Relaxed surfaces of ZrScAu4 (P4/mmm)

Miller indices refer to the conventional cell with roughly a = 3.5 Å, c = 8.8 Å. A slab's termination, or an adsorbate's site, needn't be the most stable one. Unless it was free, the lattice is the bulk crystal's, which may come from another functional.

A (110) slab (20 Au, 5 Sc and 5 Zr atoms), relaxed in r2SCAN:
30
Lattice="5.0415 0 0 0 8.7437 0 0 0 25.083" pbc="T T F"
Zr 2.521 0 7.523
Au 0 1.45 7.548
Au 2.521 2.939 7.484
Sc 0 4.372 7.492
Au 2.521 5.805 7.484
Au 0 7.294 7.548
Zr 0 0 9.986
Au 2.521 1.446 10.03
Au 0 2.957 10.047
Sc 2.521 4.372 9.975
Au 0 5.787 10.047
Au 2.521 7.298 10.03
Zr 2.521 0 12.541
Au 0 1.452 12.541
Au 2.521 2.946 12.541
Sc 0 4.372 12.541
Au 2.521 5.798 12.541
Au 0 7.292 12.541
Au 0 2.957 15.036
Au 0 5.787 15.036
Zr 0 0 15.097
Au 2.521 1.446 15.053
Sc 2.521 4.372 15.108
Au 2.521 7.298 15.053
Au 0 1.45 17.535
Au 0 7.294 17.535
Zr 2.521 0 17.56
Au 2.521 2.939 17.599
Sc 0 4.372 17.591
Au 2.521 5.805 17.599

A (111) slab (20 Au, 5 Sc and 5 Zr atoms), relaxed in r2SCAN with the first 12 atoms held:
30
Lattice="5.0415 0 0 2.5207 9.0999 0 0 0 26.7006" pbc="T T F"
Au 2.521 0.729 11.14
Sc 5.041 2.106 11.537
Au 2.521 3.483 11.934
Au 5.041 4.905 12.344
Zr 2.521 6.307 12.748
Au 5.041 7.709 13.153
Au 5.041 0.031 13.563
Sc 2.521 1.408 13.959
Au 5.041 2.784 14.356
Au 2.521 4.206 14.766
Zr 5.041 5.608 15.171
Au 2.521 7.011 15.575
Au 5.041 6.317 7.721
Zr 2.521 7.776 7.998
Au 2.521 0.037 8.3
Au 5.041 1.411 8.729
Sc 2.521 2.788 9.121
Au 5.041 4.119 9.482
Au 2.521 5.588 9.739
Zr 5.041 6.979 10.322
Au 2.521 8.352 10.758
Au 5.041 8.486 15.953
Sc 5.041 0.724 16.356
Au 2.521 2.102 16.986
Au 5.041 3.574 17.199
Zr 2.521 4.928 17.571
Au 5.041 6.321 17.938
Au 2.521 7.647 18.474
Sc 5.041 9.023 18.722
Au 5.041 1.345 18.913

A (112) slab (20 Au, 5 Sc and 5 Zr atoms), relaxed in r2SCAN:
30
Lattice="5.0415 0 0 0 10.0931 0 0 0 25.1928" pbc="T T F"
Au 0 5.026 7.664
Au 0 10.072 7.766
Sc 2.521 1.308 8.322
Zr 2.521 6.363 8.328
Au 0 2.534 8.896
Au 0 7.578 8.914
Au 2.521 3.841 9.563
Au 2.521 8.914 9.565
Sc 0 0.002 10.433
Zr 0 5.045 10.388
Au 2.521 1.265 11.125
Au 2.521 6.322 11.141
Au 0 2.529 11.883
Au 0 7.599 11.894
Zr 2.521 3.797 12.596
Sc 2.521 8.844 12.596
Au 0 5.066 13.31
Au 0 10.089 13.299
Au 2.521 1.273 14.052
Au 2.521 6.33 14.067
Zr 0 2.55 14.805
Sc 0 7.593 14.76
Au 2.521 3.754 15.63
Au 2.521 8.774 15.628
Au 0 0.017 16.278
Au 0 5.061 16.297
Zr 2.521 1.232 16.865
Sc 2.521 6.287 16.871
Au 0 7.616 17.427
Au 0 2.569 17.529

A (210) slab (28 Au, 7 Sc and 7 Zr atoms), relaxed in r2SCAN with the first 18 atoms held:
42
Lattice="7.9713 0 0 0 8.7437 0 0 0 25.3627" pbc="T T F"
Zr 1.594 0 10.689
Au 1.594 2.939 10.689
Au 1.594 5.805 10.689
Au 3.986 1.459 11.486
Sc 3.986 4.372 11.486
Au 3.986 7.285 11.486
Zr 6.377 0 12.283
Au 6.377 2.939 12.283
Au 6.377 5.805 12.283
Au 0.797 1.459 13.08
Sc 0.797 4.372 13.08
Au 0.797 7.285 13.08
Zr 3.189 0 13.877
Au 3.189 2.939 13.877
Au 3.189 5.805 13.877
Au 5.58 1.459 14.674
Sc 5.58 4.372 14.674
Au 5.58 7.285 14.674
Au 0.168 2.961 7.553
Au 0.168 5.783 7.553
Zr 0.171 0 7.719
Sc 2.458 4.372 8.326
Au 2.467 1.458 8.352
Au 2.467 7.286 8.352
Zr 4.742 0 9.086
Au 4.792 2.954 9.055
Au 4.792 5.79 9.055
Au 7.11 1.461 9.842
Sc 7.147 4.372 9.802
Au 7.11 7.282 9.842
Zr 0.024 0 15.6
Au 0.046 2.945 15.554
Au 0.046 5.798 15.554
Sc 2.426 4.372 16.245
Au 2.388 1.435 16.255
Au 2.388 7.308 16.255
Zr 4.737 0 16.989
Au 4.678 2.941 17.043
Au 4.678 5.802 17.043
Sc 6.941 4.372 17.716
Au 6.999 1.428 17.804
Au 6.999 7.316 17.804
